Relaxed structures: amorphous SiO2/HfO2 with an oxide layer of 75% Li and 25% Ag

Each slab has the added oxide between SiO2 below and HfO2 above. Learned potentials melted, quenched and relaxed it. DFT then relaxed only its middle, for up to 12 steps.

A slab (Ag2Hf24Li6O100Si24), relaxed in r2SCAN:
156
Lattice="10.5 0 0 0 10.5 0 0 0 28" pbc="T T F"
O 8.882 0.385 5.126
O 0.942 1.291 5.22
O 0.524 9.231 5.349
O 6.196 0.616 5.439
O 3.593 0.827 5.354
O 0.556 6.672 5.581
Si 10.387 0.167 5.706
O 7.774 2.646 5.919
O 2.601 3.229 5.862
Si 7.65 1.052 5.972
Si 2.325 1.642 5.963
O 9.667 4.363 6.078
O 2.803 8.039 6.085
Si 1.197 8.036 6.202
Si 4.857 0.524 6.337
O 7.023 5.058 6.342
O 5.389 7.23 6.268
Si 0.125 5.529 6.647
Si 8.195 3.984 6.698
O 4.294 5.002 6.673
Si 5.708 5.776 6.93
Si 4.173 8.086 6.946
O 4.696 9.592 7.038
Si 2.924 4.26 7.077
O 10.269 0.291 7.317
O 1.544 5.079 7.307
O 7.701 0.554 7.524
O 2.305 1.253 7.566
O 4.858 1.587 7.595
O 9.619 6.216 7.741
O 0.794 8.129 7.799
O 8.791 8.791 8.221
Si 8.999 10.402 8.227
O 8.339 3.732 8.295
O 3.883 7.493 8.44
Si 3.509 1.893 8.472
O 3.242 3.494 8.482
O 5.988 5.991 8.518
Si 9.894 7.629 8.477
Li 6.461 1.146 9.266
Si 4.753 6.591 9.49
O 9.156 0.381 9.741
O 3.642 1.287 9.91
Si 8.23 3.586 9.917
O 10.119 7.229 9.983
O 3.874 5.458 10.131
Li 2.481 4.319 10.17
O 6.988 2.646 10.252
O 9.661 2.892 10.317
O 5.879 0.008 10.661
O 8.145 4.983 10.763
O 5.216 7.527 10.787
Si 9.742 1.385 10.928
Ag 5.116 3.803 10.973
Si 4.471 0.576 11.207
O 0.742 1.07 11.388
Ag 7.458 9.172 11.457
Si 10.285 7.433 11.564
O 0.192 8.925 11.842
O 3.368 10.029 11.795
Li 6.764 1.657 11.948
O 2.463 4.145 12.021
O 0.931 6.368 12.05
O 8.743 7.131 12.138
O 8.726 1.251 12.185
O 4.774 1.825 12.18
Si 7.92 5.662 12.228
Si 5.14 7.012 12.333
O 6.266 5.844 12.41
Li 3.076 2.51 12.614
Hf 1.565 10.213 12.629
Si 2.17 5.527 12.673
O 3.583 6.55 12.883
O 5.657 8.136 13.406
O 8.412 4.962 13.546
O 2.349 1.234 13.841
O 0.186 3.26 13.983
O 1.722 8.6 14.04
O 10.397 0.017 14.132
Hf 9.385 1.778 14.105
O 7.349 2.228 14.334
O 1.795 5.387 14.312
Li 7.296 4.128 14.742
O 6.4 10.339 14.722
Si 5.697 8.902 14.884
Li 8.911 6.179 14.961
Hf 3.043 7.318 14.976
Si 0.792 4.248 15.087
Si 6.351 1.386 15.316
O 4.812 1.888 15.301
O 4.152 8.945 15.334
Hf 0.423 9.167 15.504
Hf 2.933 1.552 15.624
O 4.436 6.127 15.754
O 9.262 8.111 15.774
O 10.176 4.976 15.99
O 9.517 1.666 16.068
O 1.835 3.32 16.055
O 6.504 8.072 16.055
O 7.404 5.234 16.33
O 1.951 10.427 16.29
O 1.654 7.355 16.359
O 6.878 1.525 16.815
Hf 5.952 6.395 16.937
O 10.382 9.678 17.58
Hf 8.749 8.476 17.717
Hf 8.624 1.496 17.786
Hf 9.015 5.174 17.825
O 3.094 1.589 17.975
Hf 1.753 3.298 18.21
O 3.004 5.067 18.175
Hf 1.59 6.653 18.249
O 10.104 6.993 18.152
Hf 1.607 0.023 18.264
O 7.566 6.809 18.267
O 7.745 10.161 18.316
O 0.465 1.727 18.441
O 8.077 3.384 18.376
O 0.446 4.725 18.493
O 2.532 8.557 18.503
O 5.136 6.765 19.081
O 5.18 3.307 19.379
O 5.1 10.272 19.425
O 8.577 5.185 19.934
O 8.604 8.481 19.936
Hf 4.05 8.578 19.945
Hf 4.226 1.549 19.989
O 8.519 1.481 19.965
O 2.736 3.265 20.033
Hf 4.139 5.019 19.97
O 2.739 6.717 20.081
O 2.7 10.439 20.058
Hf 7.085 3.294 20.291
Hf 7.084 6.798 20.29
Hf 7.085 10.295 20.294
O 6.195 1.545 20.916
O 0.17 3.285 20.947
O 6.196 5.046 20.909
O 0.169 6.791 20.95
O 6.194 8.545 20.917
O 0.169 10.289 20.958
Hf 9.607 1.543 21.663
Hf 9.608 5.044 21.65
Hf 9.607 8.544 21.659
O 3.247 1.541 21.836
O 3.249 5.045 21.835
O 3.251 8.544 21.847
Hf 1.92 3.29 21.883
Hf 1.921 6.792 21.885
Hf 1.922 10.289 21.889
O 8.393 3.293 22.01
O 8.39 6.787 22.006
O 8.39 10.289 22.016
O 0.881 1.544 22.732
O 0.882 5.038 22.723
O 0.88 8.538 22.73

A slab (Ag2Hf24Li6O100Si24), relaxed in r2SCAN:
156
Lattice="10.5 0 0 0 10.5 0 0 0 28" pbc="T T F"
O 8.595 2.858 5.411
O 0.786 3.398 5.588
O 10.207 0.818 5.676
O 5.875 2.416 5.733
O 2.65 5.409 5.75
O 3.262 2.797 5.886
Si 10.053 2.413 6.014
O 3.583 8.041 5.959
O 1.741 9.798 5.952
O 4.184 0.282 6.172
Si 7.246 3.088 6.313
Si 2.167 3.931 6.291
Si 4.482 1.883 6.417
O 9.866 8.601 6.37
O 5.073 6.066 6.524
Si 3.209 9.513 6.547
Si 0.245 10.005 6.486
O 7.181 4.684 6.595
Si 3.532 6.531 6.564
O 7.477 7.368 6.561
Si 6.567 6.095 7.098
Si 8.673 8.107 7.394
O 10.048 2.59 7.624
O 7.49 2.323 7.722
O 2.063 4.099 7.925
O 4.572 2.184 8.006
O 2.935 6.519 8.084
O 3.147 9.309 8.149
O 0.291 10.341 8.076
O 8.343 9.506 8.188
Si 8.811 2.454 8.644
O 6.499 6.269 8.719
O 8.938 7.068 8.663
Si 2.335 5.307 8.996
Si 9.527 10.202 9.086
O 0.715 5.619 9.335
O 8.923 1.125 9.546
Si 4.575 1.678 9.538
O 9.249 3.7 9.674
Si 7.662 6.816 9.704
Si 3.602 9.357 9.685
O 4.654 0.086 9.76
O 3.133 2.139 10.102
O 4.404 8.027 10.122
Si 9.959 5.076 10.241
O 7.116 8.235 10.325
O 2.985 4.743 10.37
O 10.099 9.503 10.43
O 5.75 2.339 10.451
O 2.288 9.556 10.616
O 8.498 5.813 10.659
Si 5.671 7.841 11.134
Si 2.886 3.308 11.187
O 6.081 6.326 11.446
Si 0.897 9.562 11.429
O 0.138 5.403 11.711
O 1.461 2.941 11.851
Si 5.673 2.721 12.049
Ag 8.202 9.142 12.244
O 4.101 3.2 12.28
O 0.765 8.154 12.26
O 0.874 0.351 12.431
O 5.46 8.81 12.385
O 6.741 3.798 12.471
Si 0.039 6.722 12.664
O 5.804 1.372 13.008
Hf 7.379 5.64 12.989
O 8.995 6.989 13.036
Si 0.95 1.919 13.051
O 8.366 0.332 13.571
O 10.095 2.457 13.71
O 3.233 7.405 13.901
Li 3.89 1.433 13.989
O 0.798 6.254 14.016
Si 6.913 0.746 14.087
O 6.245 6.71 14.13
O 2.073 1.981 14.203
Hf 5.024 8.379 14.324
Li 2.133 9.011 14.37
O 8.368 4.695 14.552
Si 2.241 6.499 14.789
O 3.62 9.966 14.906
O 6.29 9.962 14.862
O 7.122 1.993 15.172
O 2.73 5.04 15.207
Li 9.79 5.787 15.157
Hf 9.017 2.955 15.328
Ag 9.217 9.527 15.251
O 4.103 2.256 15.837
Li 5.913 5.997 15.799
Hf 2.247 3.243 15.924
O 1.749 7.537 15.959
O 5.087 7.695 16.232
O 0.105 4.053 16.255
O 9.504 1.184 16.515
Hf 3.645 0.342 16.657
O 5.307 4.516 16.683
Li 6.714 9.971 16.737
Hf 5.989 2.626 16.861
O 9.732 8.201 16.936
O 1.834 1.243 16.952
O 5.475 0.689 17.336
O 8.117 3.497 17.282
O 2.628 3.723 17.768
Hf 1.522 7.856 17.886
O 3.218 9.22 17.867
Hf 0.184 0.992 18.001
Hf 9.783 4.505 18.121
Hf 4.835 7.925 18.122
O 8.354 5.988 18.23
O 3.185 6.613 18.204
O 6.829 8.782 18.17
Hf 4.157 4.757 18.32
Li 6.961 4.76 18.447
Hf 8.604 7.871 18.469
O 0.456 6.277 18.673
O 0.559 9.613 18.722
O 0.214 2.818 18.781
O 5.634 3.116 18.757
O 5.695 6.211 18.798
O 4.432 1.016 20.38
O 9.682 1.022 20.374
O 4.428 4.519 20.377
O 9.677 4.521 20.375
O 4.431 8.02 20.38
O 9.68 8.013 20.377
O 1.707 1.014 20.576
O 6.959 1.016 20.566
O 1.706 4.516 20.58
O 6.955 4.516 20.567
O 1.707 8.01 20.578
O 6.957 8.017 20.568
Hf 0.593 2.765 20.861
Hf 5.841 2.765 20.858
Hf 0.591 6.263 20.867
Hf 5.841 6.266 20.857
Hf 0.595 9.763 20.86
Hf 5.841 9.766 20.861
Hf 3.179 1.013 21.965
Hf 8.429 1.016 21.957
Hf 3.179 4.513 21.966
Hf 8.425 4.515 21.959
Hf 3.179 8.012 21.967
Hf 8.426 8.014 21.959
O 4.472 2.765 22.331
O 9.72 2.768 22.33
O 4.475 6.266 22.334
O 9.72 6.265 22.339
O 4.472 9.768 22.337
O 9.72 9.768 22.327
O 2.03 2.764 22.392
O 7.278 2.766 22.384
O 2.032 6.263 22.398
O 7.279 6.266 22.383
O 2.03 9.762 22.39
O 7.28 9.766 22.385

A slab (Ag2Hf24Li6O100Si24), relaxed in r2SCAN:
156
Lattice="10.5 0 0 0 10.5 0 0 0 28" pbc="T T F"
O 2.804 2.815 5.395
O 8.186 3.61 5.377
O 5.684 2.677 5.543
O 4.209 0.537 5.606
O 9.304 6.249 5.633
O 0.268 4.088 5.716
O 7.726 0.898 5.761
O 0.856 7.983 5.818
Si 4.201 2.12 5.968
Si 9.264 4.665 6.05
O 6.186 9.282 6.039
Si 7.235 2.443 6.051
O 3.549 8.567 6.126
O 8.827 8.846 6.059
Si 1.425 3.113 6.287
Si 9.853 7.605 6.369
Si 4.667 9.713 6.427
Si 7.643 9.903 6.452
O 0.707 1.694 6.681
Si 2.077 8.446 6.802
O 1.689 9.894 7.406
O 4.124 2.274 7.574
O 8.797 4.752 7.604
O 7.365 2.613 7.673
O 1.978 3.761 7.672
Si 0.971 0.713 7.964
O 2.145 7.383 8.034
O 10.065 7.369 7.996
O 4.688 10.034 8.016
O 7.71 10.076 8.063
Si 2.926 2.761 8.541
Si 7.881 3.848 8.591
O 10.11 0.345 8.726
O 1.993 1.491 8.971
Si 0.854 7.152 8.999
O 6.569 4.642 9.14
Si 8.713 10.271 9.327
Li 3.621 7.249 9.497
Si 4.671 9.949 9.64
O 3.603 3.647 9.659
O 1.063 5.719 9.717
O 8.822 3.52 9.86
O 8.59 8.832 10.108
O 4.456 0.98 10.184
O 6.593 7.008 10.214
O 0.738 8.258 10.194
O 3.695 8.854 10.238
O 6.167 9.597 10.191
O 8.398 0.848 10.474
Si 6.381 5.446 10.535
Si 7.137 8.446 10.738
O 4.855 5.275 11.113
Si 3.753 4.058 11.188
Si 1.12 5.407 11.341
Si 8.845 3.989 11.431
O 7.496 4.907 11.577
Si 4.861 1.385 11.707
O 2.291 4.392 11.723
O 6.417 1.774 11.799
O 10.191 4.804 11.752
Si 0.696 8.112 11.847
Si 7.941 1.318 11.944
O 1.627 6.763 12.048
O 4.204 2.828 12.095
Li 3.473 9.119 12.151
O 8.781 2.657 12.341
O 7.065 8.411 12.35
O 9.823 7.721 12.531
O 1.446 9.326 12.628
O 4.365 0.25 12.685
O 8.104 0.2 13.084
Ag 6.571 6.351 13.589
Si 7.421 9.341 13.679
Ag 5.155 3.845 14.174
O 3.336 8.65 14.243
O 8.507 5.47 14.258
Si 1.858 9.361 14.276
Hf 9.652 6.961 14.463
O 6.063 9.514 14.527
O 8.34 8.573 14.73
Hf 4.351 0.088 14.765
O 2.279 0.344 14.768
O 5.428 1.782 14.944
Li 3.775 6.97 15.04
O 5.212 5.743 15.117
O 0.644 5.779 15.125
O 0.719 8.617 15.158
Li 8.187 4.022 15.323
Li 6.795 8.439 15.933
O 6.823 3.871 16.653
O 9.391 7.081 16.7
O 4.504 0.297 16.817
O 9.482 3.573 16.76
O 10.179 0.212 16.908
Hf 5.613 2.167 16.939
O 3.965 6.999 16.872
O 4.292 3.698 16.97
Hf 0.22 5.37 16.968
Hf 5.489 5.62 17.113
Hf 0.175 8.795 17.223
O 6.679 7.311 17.306
Hf 0.25 2.017 17.41
O 1.469 3.902 17.479
O 1.2 6.868 17.886
O 1.991 9.243 17.954
O 7.165 1.793 18.126
O 1.999 1.623 18.296
Hf 8.083 3.602 18.374
Hf 3.384 0.106 18.476
Hf 3.099 3.508 18.517
Hf 8.207 6.947 18.488
Hf 3.033 7.363 18.48
Li 8.393 0.419 18.727
O 6.932 5.265 18.732
O 9.507 5.333 18.825
O 9.401 8.701 18.831
O 4.449 1.934 18.914
O 4.019 5.413 18.916
O 9.645 2.086 18.977
O 4.318 8.893 19.033
O 3.095 0.141 20.611
O 8.347 0.134 20.612
O 3.092 3.63 20.608
O 8.343 3.638 20.611
O 3.097 7.136 20.607
O 8.345 7.134 20.612
O 0.372 0.134 20.809
O 5.625 0.135 20.802
O 0.37 3.635 20.807
O 5.621 3.633 20.805
O 0.373 7.134 20.801
O 5.623 7.136 20.808
Hf 4.506 1.883 21.095
Hf 9.758 1.884 21.095
Hf 4.51 5.384 21.091
Hf 9.757 5.385 21.095
Hf 4.511 8.886 21.093
Hf 9.759 8.883 21.096
Hf 1.845 0.134 22.196
Hf 7.094 0.134 22.195
Hf 1.844 3.633 22.194
Hf 7.091 3.633 22.195
Hf 1.845 7.133 22.19
Hf 7.095 7.134 22.198
O 0.696 1.885 22.622
O 3.137 1.886 22.571
O 5.945 1.884 22.621
O 8.386 1.887 22.566
O 0.698 5.387 22.62
O 3.139 5.383 22.561
O 5.947 5.384 22.62
O 8.388 5.386 22.57
O 0.698 8.882 22.621
O 3.139 8.886 22.562
O 5.948 8.888 22.623
O 8.389 8.884 22.568

A slab (Ag2Hf24Li6O100Si24), relaxed in r2SCAN:
156
Lattice="10.5 0 0 0 10.5 0 0 0 27" pbc="T T F"
O 7.322 1.73 5.114
O 6.641 9.567 5.193
O 9.236 10.458 5.222
O 0.609 8.67 5.338
O 7.77 4.581 5.431
O 7.495 7.1 5.38
O 1.306 0.767 5.582
O 10.034 6.24 5.645
Si 7.697 0.242 5.666
O 2.22 6.694 5.839
O 4.83 7.526 5.781
Si 6.352 8.117 5.925
Si 0.179 10.134 5.877
Si 7.357 3.101 6.02
Si 8.454 5.959 6.022
O 3.028 2.708 6.052
O 4.219 4.967 6.142
Si 0.727 7.261 6.139
Si 3.73 6.478 6.406
O 5.844 3.1 6.637
Si 1.938 1.7 6.754
Si 4.263 3.494 6.808
O 8.655 2.882 6.949
O 7.672 0.173 7.3
O 6.643 8.289 7.508
O 0.143 10.117 7.507
O 0.671 2.4 7.555
O 8.443 6.073 7.655
O 0.541 7.594 7.74
O 2.887 0.908 7.841
O 3.634 6.554 8.003
Si 9.725 2.888 8.136
Si 7.491 9.409 8.309
O 3.903 3.24 8.401
Si 0.024 8.908 8.588
O 10.012 4.357 8.771
O 8.901 8.743 8.761
Si 3.272 1.793 9.119
Si 9.054 5.656 9.108
O 9.694 1.768 9.378
Si 3.638 6.933 9.574
O 6.723 10.011 9.562
O 0.583 9.843 9.845
O 10.151 6.587 9.908
O 3.508 8.551 9.855
O 4.21 0.762 9.968
O 1.888 1.858 10.036
O 7.702 5.524 10.034
Si 0.408 0.993 10.212
O 2.366 6.084 10.192
O 5.105 6.442 10.186
Si 3.962 9.847 10.767
Si 0.857 6.137 10.938
Si 6.626 6.435 10.878
O 7.346 7.909 10.961
Si 6.828 9.447 11.062
O 5.293 9.4 11.566
O 0.168 1.092 11.793
O 0.319 4.874 11.796
Ag 4.35 4.689 11.868
O 7.772 10.389 11.942
O 1.093 7.354 11.983
O 2.949 10.191 11.987
Li 2.653 1.833 12.092
O 6.431 6.085 12.421
O 4.347 2.471 12.55
O 6.705 3.561 13.143
Li 7.882 7.519 13.094
O 2.507 5.378 13.303
Si 1.853 6.87 13.356
Si 5.615 2.448 13.562
O 2.977 8.009 13.556
Si 2.904 9.656 13.559
Si 7.465 10.362 13.573
O 1.582 2.78 13.669
Hf 0.199 1.231 13.789
Hf 0.452 4.426 13.797
O 6.425 1.069 13.878
Li 3.263 3.621 13.911
O 6.944 8.901 13.888
Li 5.267 8.155 14.033
O 1.544 10.28 14.097
O 9.565 2.961 14.198
O 8.936 0.08 14.308
Hf 6.799 5.154 14.332
O 8.48 6.23 14.351
O 0.661 6.563 14.417
O 4.192 9.978 14.471
O 4.958 3.071 14.955
O 5.318 6.303 15.05
O 7.647 4.155 15.898
O 0.018 4.665 15.938
Hf 9.598 6.872 15.947
O 0.126 1.255 15.976
O 0.221 8.55 16.039
O 2.953 4.744 16.205
O 2.984 1.337 16.295
Hf 9.129 2.866 16.275
O 3.109 8.231 16.327
Hf 9.152 10.037 16.431
Hf 3.909 10.064 16.519
Hf 3.997 6.468 16.576
O 8.228 8.272 16.592
Hf 3.924 3.035 16.699
O 8.089 1.213 16.804
Hf 1.243 4.782 17.631
Hf 1.308 1.288 17.675
Ag 6.947 4.801 17.736
Hf 1.401 8.281 17.686
O 5.363 10.046 17.754
Li 6.467 1.253 17.912
O 2.33 6.481 17.922
O 10.318 6.532 17.878
Li 6.514 8.261 17.881
O 2.386 10.049 17.918
O 10.247 3.038 18.009
O 2.283 3.059 17.983
O 5.207 6.603 18.029
O 5.217 2.926 18.064
O 10.331 10.11 18.086
O 1.073 1.293 19.75
O 6.322 1.293 19.74
O 1.071 4.791 19.747
O 6.32 4.796 19.74
O 1.073 8.297 19.745
O 6.321 8.293 19.738
O 3.794 1.297 19.932
O 9.047 1.294 19.94
O 3.791 4.794 19.931
O 9.045 4.795 19.939
O 3.795 8.295 19.939
O 9.044 8.297 19.934
Hf 4.91 3.046 20.219
Hf 10.162 3.045 20.231
Hf 4.908 6.544 20.221
Hf 10.158 6.547 20.225
Hf 4.911 10.046 20.219
Hf 10.163 10.044 20.23
Hf 2.329 1.294 21.331
Hf 7.574 1.293 21.326
Hf 2.324 4.793 21.329
Hf 7.572 4.794 21.326
Hf 2.324 8.294 21.33
Hf 7.571 8.294 21.324
O 1.03 3.046 21.707
O 3.474 3.044 21.748
O 6.278 3.047 21.693
O 1.027 6.548 21.698
O 3.469 6.54 21.75
O 6.274 6.545 21.696
O 8.717 6.547 21.749
O 1.032 10.043 21.705
O 3.475 10.047 21.749
O 6.279 10.045 21.694
O 8.719 3.044 21.752
O 8.72 10.042 21.753

A slab (Ag2Hf24Li6O100Si24), relaxed in r2SCAN:
156
Lattice="10.5 0 0 0 10.5 0 0 0 28" pbc="T T F"
O 9.89 1.242 5.411
O 2.17 0.05 5.452
O 4.675 0.869 5.477
O 7.197 1.579 5.654
O 4.207 8.718 5.814
O 5.341 3.475 5.932
Si 0.76 0.581 6.105
Si 3.661 10.243 6.082
Si 5.706 1.906 6.197
O 4.379 6.017 6.191
O 2.787 3.875 6.294
Si 8.631 1.666 6.405
Si 4.265 4.461 6.646
Si 4.683 7.5 6.804
O 0.191 9.733 6.811
O 1.183 1.843 7.03
O 8.65 3.185 6.994
O 0.354 4.46 6.962
O 6.298 7.531 7.066
Si 1.56 3.396 7.241
O 8.454 5.859 7.369
O 8.646 0.603 7.647
Si 9.352 4.511 7.598
O 3.704 10.429 7.707
O 5.608 1.663 7.814
O 8.622 8.437 7.95
Si 7.62 7.162 7.953
Si 9.533 9.768 7.954
O 3.813 7.754 8.16
O 4.452 4.374 8.271
Si 4.726 0.668 8.737
O 2.054 3.38 8.787
O 9.582 4.357 9.194
O 10.44 9.946 9.23
Si 3.147 4.5 9.353
O 5.337 9.793 9.427
O 7.426 6.692 9.472
Ag 7.064 3.104 9.626
O 2.424 5.946 9.604
Si 4.429 8.393 9.575
O 3.552 1.228 9.84
O 0.748 2.094 10.273
O 3.073 8.483 10.416
Si 10.056 3.309 10.488
O 5.253 7.329 10.465
O 0.678 7.782 10.612
Si 2.082 1.295 10.744
Si 2.166 7.155 10.7
Si 0.205 9.352 10.693
O 8.749 2.406 10.785
O 3.783 4.127 10.765
Si 6.634 6.576 10.871
O 6.257 4.967 11.121
O 1.427 10.339 11.24
O 9.293 9.468 11.422
O 0.125 4.251 11.628
Li 8.833 0.854 11.815
Si 4.95 4.31 11.868
O 2.558 1.999 12.149
O 7.39 7.177 12.132
O 2.447 6.613 12.2
O 5.132 2.793 12.425
Li 0.093 5.793 12.676
Si 3.898 1.917 13.092
Li 0.853 3.377 13.085
O 4.57 5.327 13.057
Hf 8.607 8.488 13.179
O 4.234 0.405 13.441
O 10.188 7.535 13.385
Si 3.479 6.477 13.485
O 9.041 0.039 13.643
O 4.279 7.844 13.788
Ag 0.843 10.012 13.771
O 9.725 2.48 14.338
O 3.422 2.766 14.403
O 0.283 4.827 14.411
Li 7.174 6.271 14.622
O 2.589 5.952 14.714
Li 0.902 7.324 14.699
Si 9.018 1.069 14.903
O 7.669 8.065 14.901
Hf 4.037 9.484 14.902
Si 9.578 3.962 15.072
O 7.538 1.54 15.232
O 2.082 8.938 15.203
O 8.112 4.641 15.294
O 5.896 9.966 15.828
Si 3.849 2.603 15.968
O 9.833 0.358 16.13
O 4.084 1.025 16.29
O 5.355 3.211 16.311
Hf 1.614 5.046 16.257
O 10.346 3.728 16.52
O 6.097 6.544 16.645
O 0.477 6.78 16.585
O 4.07 8.529 16.733
Hf 6.902 8.486 16.736
Hf 6.376 1.268 16.826
O 2.8 3.455 16.836
Hf 6.764 4.625 17.085
Hf 1.963 8.296 17.24
O 2.826 6.221 17.384
O 7.666 2.811 17.646
O 8.653 8.173 17.599
O 2.154 10.264 17.687
O 7.662 10.448 17.701
Hf 9.597 10.2 18.045
O 8.352 5.226 18.145
Hf 4.513 6.853 18.241
Hf 9.501 3.31 18.317
Hf 9.772 6.659 18.255
Hf 4 10.096 18.304
O 5.299 1.27 18.634
Li 4.235 3.323 18.556
O 5.454 4.971 18.642
O 5.75 8.496 18.647
O 10.335 1.493 18.664
O 0.379 4.913 18.712
O 0.359 8.483 18.664
O 3.135 8.292 18.925
O 4.355 3.191 20.368
O 9.606 3.185 20.364
O 4.348 6.7 20.372
O 9.6 6.695 20.364
O 4.346 10.198 20.369
O 9.596 10.195 20.362
O 1.633 3.192 20.556
O 6.882 3.193 20.556
O 1.626 6.694 20.563
O 6.874 6.695 20.565
O 1.624 10.196 20.563
O 6.874 10.194 20.564
Hf 0.511 1.444 20.848
Hf 0.517 4.94 20.847
Hf 0.511 8.445 20.849
Hf 5.761 1.445 20.851
Hf 5.766 4.942 20.852
Hf 5.759 8.446 20.857
Hf 8.35 3.19 21.947
Hf 8.349 6.692 21.949
Hf 8.347 10.193 21.949
Hf 3.098 3.192 21.95
Hf 3.097 6.695 21.953
Hf 3.095 10.196 21.953
O 4.39 1.445 22.325
O 9.64 1.439 22.322
O 4.393 4.944 22.321
O 9.644 4.939 22.315
O 4.388 8.45 22.329
O 9.64 8.445 22.319
O 1.947 1.448 22.378
O 7.199 1.446 22.377
O 1.953 4.942 22.376
O 7.205 4.941 22.377
O 1.947 8.445 22.376
O 7.2 8.444 22.379

A slab (Ag2Hf24Li6O100Si24), relaxed in r2SCAN:
156
Lattice="10.5 0 0 0 10.5 0 0 0 28" pbc="T T F"
O 2.688 8.373 5.337
O 8.114 7.74 5.434
O 5.634 8.903 5.377
O 8.917 5.226 5.669
O 0.233 7.231 5.658
O 9.83 2.774 5.881
O 2.514 5.866 6.007
Si 4.132 8.754 6.039
O 7.098 3.295 6.085
Si 9.237 6.753 6.097
O 1.936 1.716 6.157
Si 1.753 7.309 6.184
Si 7.04 8.724 6.181
O 4.581 2.198 6.346
O 4.945 4.82 6.327
Si 8.638 3.799 6.382
O 7.721 10.191 6.4
O 3.812 10.216 6.647
Si 0.407 1.832 6.709
O 10.269 0.332 6.753
Si 5.612 3.394 6.751
Si 3.354 1.25 6.858
Si 3.883 5.871 6.902
O 4.424 7.41 6.927
Si 8.854 0.055 7.512
O 9.16 6.843 7.72
O 6.888 8.104 7.702
O 1.863 7.658 7.804
O 8.757 3.938 8.009
O 0.353 2.418 8.247
O 3.043 1.366 8.426
O 8.46 1.379 8.363
O 5.71 3.415 8.355
O 3.432 5.638 8.457
Si 8.254 7.881 8.574
O 9.001 9.326 8.557
Si 9.342 2.672 8.84
Li 0.585 9.111 9.034
Si 2.546 6.866 9.082
O 1.215 6.328 9.852
O 3.584 7.702 9.935
Si 3.051 1.89 9.966
Si 5.504 3.598 9.952
O 8.012 7.434 10.047
O 3.937 3.24 10.126
O 9.206 2.72 10.403
O 5.976 5.094 10.385
O 1.447 9.6 10.442
O 1.658 2.235 10.695
Li 5.596 0.225 10.81
O 3.662 0.63 10.819
O 5.748 8.944 10.873
O 6.248 2.576 11.031
Si 0.503 6.171 11.305
Si 4.472 8.127 11.25
O 10.254 4.758 11.46
Si 2.493 10.077 11.508
Si 8.346 7.733 11.625
O 9.928 7.289 11.687
Si 9.564 3.36 11.844
Si 6.077 5.749 11.893
O 4.786 6.713 12.093
O 3.416 8.935 12.2
O 7.467 6.48 12.289
O 8.313 9.152 12.294
Si 1.634 2.119 12.363
O 1.711 6.302 12.361
Si 6.601 3.01 12.637
O 1.792 0.504 12.688
O 0.073 2.464 12.712
O 8.176 3.447 12.654
O 5.829 4.47 12.883
Li 3.055 4.792 12.855
O 2.735 3.002 13.055
Ag 10.291 9.727 13.254
Ag 6.553 10.314 13.311
O 6.111 1.981 13.748
Si 1.542 6.622 13.984
Li 4.635 7.139 14.243
O 1.498 8.212 14.283
O 6.007 8.394 14.279
Li 8.891 6.217 14.446
Li 4.12 2.808 14.514
O 2.747 5.647 14.487
O 0.23 5.935 14.664
O 5.379 0.023 16.031
O 2.703 3.182 16.021
O 0.185 3.26 16.03
O 5.34 3.404 16.006
O 5.188 6.582 15.998
O 7.873 6.726 15.989
O 7.858 10.382 16.014
O 0.132 10.489 15.953
O 7.847 3.433 16.107
Hf 6.475 8.698 16.077
O 2.671 10.499 16.08
Hf 1.474 4.91 16.164
Hf 1.474 8.855 16.264
Hf 6.568 1.655 16.377
Hf 1.302 1.608 16.513
Hf 6.466 5.08 16.53
O 2.176 6.931 16.513
O 10.318 5.282 17.44
O 10.305 8.45 17.353
Hf 9.256 3.399 17.533
Hf 9.181 10.332 17.504
Hf 3.983 3.341 17.633
Hf 3.886 6.845 17.595
Hf 9.068 6.878 17.634
O 5.044 8.563 17.595
Hf 4.036 10.389 17.595
O 10.334 1.597 17.902
O 5.165 1.667 17.88
O 7.838 1.605 17.995
O 2.569 4.957 17.976
O 5.112 5.082 18
O 7.847 8.619 18.027
O 2.596 1.634 18.096
O 7.821 5.125 18.091
O 2.584 8.797 18.058
O 3.735 3.377 19.715
O 8.986 3.369 19.717
O 3.741 6.87 19.715
O 8.99 6.872 19.714
O 3.74 10.367 19.717
O 8.989 10.369 19.716
O 1.21 3.37 19.912
O 6.46 3.371 19.911
O 1.216 6.873 19.906
O 6.465 6.872 19.914
O 1.213 10.371 19.912
O 6.463 10.37 19.908
Hf 2.326 1.621 20.201
Hf 7.577 1.621 20.201
Hf 2.329 5.122 20.198
Hf 7.577 5.121 20.2
Hf 2.332 8.622 20.2
Hf 7.581 8.621 20.201
Hf 4.989 3.371 21.298
Hf 10.24 3.369 21.3
Hf 4.994 6.871 21.3
Hf 10.247 6.871 21.296
Hf 4.997 10.369 21.298
Hf 10.244 10.368 21.3
O 0.89 1.62 21.727
O 3.7 1.627 21.669
O 6.14 1.619 21.724
O 8.949 1.622 21.673
O 0.89 5.121 21.722
O 3.697 5.124 21.675
O 6.139 5.12 21.725
O 8.95 5.124 21.671
O 0.896 8.619 21.723
O 3.705 8.62 21.674
O 6.146 8.622 21.726
O 8.956 8.622 21.674
